Relaxed structures: NaAlSTe

In NaAlSTe, one Te atom in 8 was replaced by As, Sb or Bi. All runs used one cell of 32 atoms, in which the atoms and the lattice relaxed.

As substituting for Te in NaAlSTe (Pmm2), 1 in 8, spin-polarized, relaxed in r2SCAN (VASP):
{"group": "Fmm2", "cell": {"a": 15.242, "b": 16.675, "c": 13.901}, "sites": [["Al", "8c", 0, 0.1171, 0.1184], ["Al", "8c", 0, 0.127, 0.6201], ["Al", "16e", 0.2479, 0.1259, 0.1151], ["As", "4a", 0, 0, 0.2227], ["Na", "8d", 0.1124, 0, 0.3962], ["Na", "8d", 0.1313, 0, 0.8956], ["Na", "16e", 0.124, 0.2485, 0.3976], ["S", "16e", 0.1245, 0.1253, 0.0212], ["S", "16e", 0.1247, 0.1234, 0.5253], ["Te", "4a", 0, 0, 0.7315], ["Te", "8b", 0.25, 0.25, 0.2284], ["Te", "8c", 0, 0.2456, 0.228], ["Te", "8d", 0.237, 0, 0.2278]]}

As substituting for Te in NaAlSTe (Pmm2), 1 in 8, spin-polarized, relaxed in PBEsol (VASP) (doubtful):
{"group": "Fmm2", "cell": {"a": 15.077, "b": 16.612, "c": 13.995}, "sites": [["Al", "8c", 0, 0.1147, 0.121], ["Al", "8c", 0, 0.1272, 0.6189], ["Al", "16e", 0.2483, 0.1255, 0.1148], ["As", "4a", 0, 0, 0.2265], ["Na", "8d", 0.1137, 0, 0.3943], ["Na", "8d", 0.1299, 0, 0.8973], ["Na", "16e", 0.1237, 0.2493, 0.3984], ["S", "16e", 0.124, 0.125, 0.0217], ["S", "16e", 0.1247, 0.1235, 0.5236], ["Te", "4a", 0, 0, 0.7301], ["Te", "8b", 0.25, 0.25, 0.228], ["Te", "8c", 0, 0.2459, 0.2275], ["Te", "8d", 0.2414, 0, 0.2277]]}

Sb substituting for Te in NaAlSTe (Pmm2), 1 in 8, spin-polarized, relaxed in r2SCAN (VASP):
{"group": "Fmm2", "cell": {"a": 15.299, "b": 16.842, "c": 13.947}, "sites": [["Al", "8c", 0, 0.1244, 0.1142], ["Al", "8c", 0, 0.1252, 0.6201], ["Al", "16e", 0.248, 0.1266, 0.1153], ["Na", "8d", 0.1195, 0, 0.403], ["Na", "8d", 0.1303, 0, 0.8965], ["Na", "16e", 0.1239, 0.2461, 0.3966], ["S", "16e", 0.1249, 0.1241, 0.5263], ["S", "16e", 0.1259, 0.1276, 0.0194], ["Sb", "4a", 0, 0, 0.2279], ["Te", "4a", 0, 0, 0.7313], ["Te", "8b", 0.25, 0.25, 0.2282], ["Te", "8c", 0, 0.2491, 0.2268], ["Te", "8d", 0.2387, 0, 0.2259]]}

Sb substituting for Te in NaAlSTe (Pmm2), 1 in 8, spin-polarized, relaxed in PBEsol (VASP):
{"group": "Fmm2", "cell": {"a": 15.13, "b": 16.789, "c": 14.05}, "sites": [["Al", "8c", 0, 0.1232, 0.1152], ["Al", "8c", 0, 0.126, 0.62], ["Al", "16e", 0.2479, 0.1267, 0.1152], ["Na", "8d", 0.1197, 0, 0.4041], ["Na", "8d", 0.13, 0, 0.897], ["Na", "16e", 0.1241, 0.2467, 0.3969], ["S", "16e", 0.1249, 0.1246, 0.5255], ["S", "16e", 0.1255, 0.1273, 0.019], ["Sb", "4a", 0, 0, 0.2296], ["Te", "4a", 0, 0, 0.7303], ["Te", "8b", 0.25, 0.25, 0.2279], ["Te", "8c", 0, 0.2485, 0.2268], ["Te", "8d", 0.2387, 0, 0.2257]]}

Bi substituting for Te in NaAlSTe (Pmm2), 1 in 8, spin-polarized, relaxed in r2SCAN (VASP):
{"group": "Fmm2", "cell": {"a": 15.32, "b": 16.889, "c": 13.958}, "sites": [["Al", "8c", 0, 0.125, 0.6198], ["Al", "8c", 0, 0.1257, 0.1133], ["Al", "16e", 0.2481, 0.1268, 0.1153], ["Bi", "4a", 0, 0, 0.2316], ["Na", "8d", 0.1236, 0, 0.406], ["Na", "8d", 0.1295, 0, 0.8966], ["Na", "16e", 0.1242, 0.2461, 0.3959], ["S", "16e", 0.125, 0.1248, 0.5264], ["S", "16e", 0.1262, 0.128, 0.019], ["Te", "4a", 0, 0, 0.7306], ["Te", "8b", 0.25, 0.25, 0.2279], ["Te", "8c", 0, 0.2498, 0.2264], ["Te", "8d", 0.2396, 0, 0.2255]]}

Bi substituting for Te in NaAlSTe (Pmm2), 1 in 8, spin-polarized, relaxed in PBEsol (VASP):
{"group": "Fmm2", "cell": {"a": 15.148, "b": 16.841, "c": 14.063}, "sites": [["Al", "8c", 0, 0.1248, 0.1138], ["Al", "8c", 0, 0.1257, 0.62], ["Al", "16e", 0.2478, 0.127, 0.1153], ["Bi", "4a", 0, 0, 0.2324], ["Na", "8d", 0.1235, 0, 0.4074], ["Na", "8d", 0.1293, 0, 0.8967], ["Na", "16e", 0.1241, 0.2463, 0.3963], ["S", "16e", 0.1249, 0.1252, 0.5259], ["S", "16e", 0.1259, 0.1278, 0.0183], ["Te", "4a", 0, 0, 0.7298], ["Te", "8b", 0.25, 0.25, 0.2278], ["Te", "8c", 0, 0.249, 0.2263], ["Te", "8d", 0.2384, 0, 0.2252]]}
